Relaxed structures: Cc Cu2SiS3(010) on F-43m InAs(110)

2 cells of Cu2SiS3(010) on 3 of InAs(110), with [101] along [1-1-2]; the film is strained by +3.6% and +1.5% in the plane and −2.1% along its normal. The learned potential PET-MAD placed the film on the substrate, for up to three pairs of terminations. DFT then relaxed up to 6 Å on each side of the interface, with the rest of the substrate held and the rest of the film rigid, and the same atoms of each slab alone.

The interface (33 As, 32 Cu, 33 In, 48 S and 16 Si atoms), relaxed in r2SCAN+rVV10:
162
Lattice="4.3047 6.0877 0 -8.6093 6.0877 0 0 0 57.6" pbc="T T F"
As -2.147 1.722 6.869
As -6.452 7.81 6.869
As -2.147 7.81 6.869
In 0.003 0.433 7.601
In -4.302 6.521 7.601
In 0.003 6.521 7.601
In -2.143 3.034 9.18
In -6.447 9.122 9.18
In -2.143 9.122 9.18
As -4.296 4.554 9.303
As 0.009 4.554 9.303
As -4.296 10.642 9.303
As -2.148 1.553 11.396
As -6.453 7.641 11.396
As -2.148 7.641 11.396
In 0.003 0.021 11.455
In -4.301 6.109 11.455
In 0.003 6.109 11.455
In -2.152 3.044 13.572
In 2.152 3.044 13.572
As -4.305 4.566 13.572
As 0 4.566 13.572
In -2.152 9.132 13.572
As -4.305 10.653 13.572
In 0 0 15.724
As -2.152 1.522 15.724
In -4.305 6.088 15.724
In 0 6.088 15.724
As -6.457 7.61 15.724
As -2.152 7.61 15.724
In -2.152 3.044 17.877
In 2.152 3.044 17.877
As -4.305 4.566 17.877
As 0 4.566 17.877
In -2.152 9.132 17.877
As -4.305 10.653 17.877
In 0 0 20.029
As -2.152 1.522 20.029
In -4.305 6.088 20.029
In 0 6.088 20.029
As -6.457 7.61 20.029
As -2.152 7.61 20.029
In -2.152 3.044 22.181
In 2.152 3.044 22.181
As -4.305 4.566 22.181
As 0 4.566 22.181
In -2.152 9.132 22.181
As -4.305 10.653 22.181
In -4.297 6.107 24.321
In 0.057 6.157 24.254
As -6.489 7.546 24.284
As -2.118 7.605 24.309
As -2.131 1.609 24.418
In 4.265 6.047 24.367
As 0.021 4.539 26.307
In -6.505 9.051 26.419
In -2.062 9.168 26.414
As -4.307 10.501 26.432
In -2.259 3.259 26.548
As -4.38 4.796 26.61
As -1.821 1.334 28.292
In 0.262 6.029 28.395
As -1.903 7.486 28.5
As -6.97 7.521 28.552
In -4.475 6.588 28.659
In -4.32 11.294 28.988
S -6.055 4.566 30.45
S -1.466 1.908 30.539
Si 0.712 2.518 30.479
S 0.609 4.705 30.6
Si -1.891 8.498 30.645
Cu 2.678 5.647 30.914
S -3.945 7.975 30.98
Cu -4.31 5.725 31.218
S -0.606 7.8 32.207
Cu -6.866 5.588 32.346
S -7.158 7.859 32.335
Cu -2.78 2.512 32.39
Cu -0.569 5.534 32.404
S -2.75 4.811 32.588
Cu -5.083 8.728 32.741
S -4.82 10.97 32.688
Cu -1.547 8.59 34.164
S -1.674 1.656 34.315
Cu 0.502 2.558 34.262
S -5.871 4.814 34.276
S 0.572 4.845 34.278
Si -3.854 5.427 34.29
Si 2.592 5.462 34.301
S -3.769 7.705 34.389
S -2.708 4.67 36.028
S -4.861 10.758 36.028
Si -2.783 2.4 36.107
Cu -7.001 5.588 36.134
Cu -0.544 5.588 36.134
S -6.954 7.884 36.103
S -0.497 7.884 36.103
Si -4.935 8.488 36.107
S -1.664 1.795 37.786
S -3.816 7.883 37.786
Cu 0.527 2.546 37.946
Cu -3.783 5.592 37.861
Cu 2.674 5.592 37.861
Cu -1.625 8.634 37.946
S -5.97 4.837 38.023
S 0.487 4.837 38.023
Cu -2.696 2.545 39.673
S -2.653 4.842 39.706
Si -7.09 5.444 39.701
Si -0.633 5.444 39.701
Cu -4.848 8.633 39.673
S -4.805 10.929 39.706
S -7.011 7.714 39.782
S -0.554 7.714 39.782
S -5.937 4.67 41.447
S 0.52 4.67 41.447
S -1.574 1.796 41.522
Si 0.446 2.4 41.526
S -3.726 7.884 41.522
Si -1.707 8.488 41.526
Cu -3.772 5.588 41.553
Cu 2.685 5.588 41.553
S -7.044 7.883 43.205
S -0.587 7.883 43.205
Cu -7.012 5.592 43.28
Cu -0.555 5.592 43.28
Cu -2.701 2.546 43.365
S -2.742 4.837 43.442
Cu -4.854 8.634 43.365
S -4.894 10.925 43.442
Cu 0.533 2.545 45.093
S -5.881 4.842 45.126
S 0.576 4.842 45.126
Si -3.862 5.444 45.12
Si 2.595 5.444 45.12
Cu -1.619 8.633 45.093
S -1.63 1.627 45.202
S -3.783 7.714 45.202
S -2.72 4.662 46.875
S -6.943 7.875 46.917
S -0.486 7.875 46.917
S -4.873 10.75 46.875
Si -2.766 2.387 46.963
Cu -7.011 5.576 47.035
Cu -0.554 5.576 47.035
Si -4.918 8.474 46.963
S -1.651 1.779 48.632
S -3.804 7.867 48.632
Cu 0.585 2.443 48.847
Cu -3.769 5.552 48.766
Cu 2.688 5.552 48.766
Cu -1.567 8.531 48.847
S -5.958 4.771 48.901
S 0.499 4.771 48.901
Cu -3.134 2.783 49.992
Si -7.378 5.805 50.03
Si -0.921 5.805 50.03
Cu -5.287 8.87 49.992
S -2.659 4.884 50.676
S -4.811 10.972 50.676
S -7.056 7.71 50.767
S -0.599 7.71 50.767

The strained slab of Cc Cu2SiS3(010) alone (32 Cu, 48 S and 16 Si atoms), relaxed in r2SCAN+rVV10:
96
Lattice="4.3047 6.0877 0 -8.6093 6.0877 0 0 0 33.6" pbc="T T F"
S 0.485 4.683 6.646
S -1.589 1.857 6.748
S -5.977 4.679 6.652
S -3.744 7.939 6.749
Si 0.145 2.787 7.433
Cu -4.194 5.83 7.393
Cu 2.267 5.835 7.391
Si -2.009 8.867 7.434
S -7.026 7.796 8.511
S -0.57 7.789 8.511
Cu -2.715 2.526 8.637
Cu -0.518 5.446 8.552
Cu -6.976 5.457 8.556
Cu -4.865 8.618 8.638
S -2.743 4.829 8.792
S -4.894 10.92 8.792
Cu 0.556 2.537 10.372
Cu -1.594 8.625 10.369
S -1.644 1.625 10.549
S -5.873 4.834 10.502
S 0.584 4.834 10.503
Si -3.848 5.433 10.476
Si 2.609 5.433 10.476
S -3.796 7.712 10.549
S -2.708 4.677 12.223
S -4.86 10.765 12.223
Si -2.782 2.407 12.303
Cu -7 5.595 12.33
Cu -0.543 5.595 12.33
S -6.954 7.891 12.299
S -0.497 7.891 12.299
Si -4.934 8.495 12.303
S -1.663 1.802 13.982
S -3.815 7.89 13.982
Cu 0.528 2.554 14.142
Cu -3.783 5.599 14.057
Cu 2.674 5.599 14.057
Cu -1.624 8.641 14.142
S -5.969 4.844 14.219
S 0.488 4.844 14.219
Cu -2.695 2.552 15.869
S -2.652 4.849 15.902
Si -7.09 5.451 15.897
Si -0.633 5.451 15.897
Cu -4.847 8.64 15.869
S -4.804 10.936 15.902
S -7.011 7.721 15.978
S -0.553 7.721 15.978
S -5.936 4.677 17.643
S 0.521 4.677 17.643
S -1.573 1.803 17.718
Si 0.446 2.407 17.722
Cu -3.771 5.595 17.749
Cu 2.686 5.595 17.749
S -3.725 7.891 17.718
Si -1.706 8.495 17.722
S -7.044 7.89 19.401
S -0.587 7.89 19.401
Cu -7.011 5.599 19.476
Cu -0.554 5.599 19.476
Cu -2.701 2.554 19.561
S -2.741 4.844 19.638
Cu -4.853 8.641 19.561
S -4.893 10.932 19.638
Cu 0.534 2.552 21.288
S -5.88 4.849 21.322
S 0.577 4.849 21.322
Si -3.861 5.451 21.316
Si 2.596 5.451 21.316
Cu -1.619 8.64 21.288
S -1.63 1.634 21.398
S -3.782 7.721 21.398
S -2.72 4.669 23.071
S -6.942 7.882 23.113
S -0.485 7.882 23.113
S -4.872 10.757 23.071
Si -2.765 2.394 23.159
Cu -7.01 5.583 23.231
Cu -0.553 5.583 23.231
Si -4.917 8.481 23.159
S -1.651 1.786 24.828
S -3.803 7.874 24.828
Cu 0.586 2.45 25.043
Cu -3.768 5.559 24.962
Cu 2.689 5.559 24.962
Cu -1.566 8.538 25.043
S -5.957 4.778 25.097
S 0.499 4.778 25.097
Cu -3.133 2.79 26.188
Si -7.378 5.812 26.226
Si -0.921 5.812 26.226
Cu -5.286 8.877 26.188
S -2.658 4.891 26.872
S -4.811 10.979 26.872
S -7.055 7.717 26.963
S -0.598 7.717 26.963
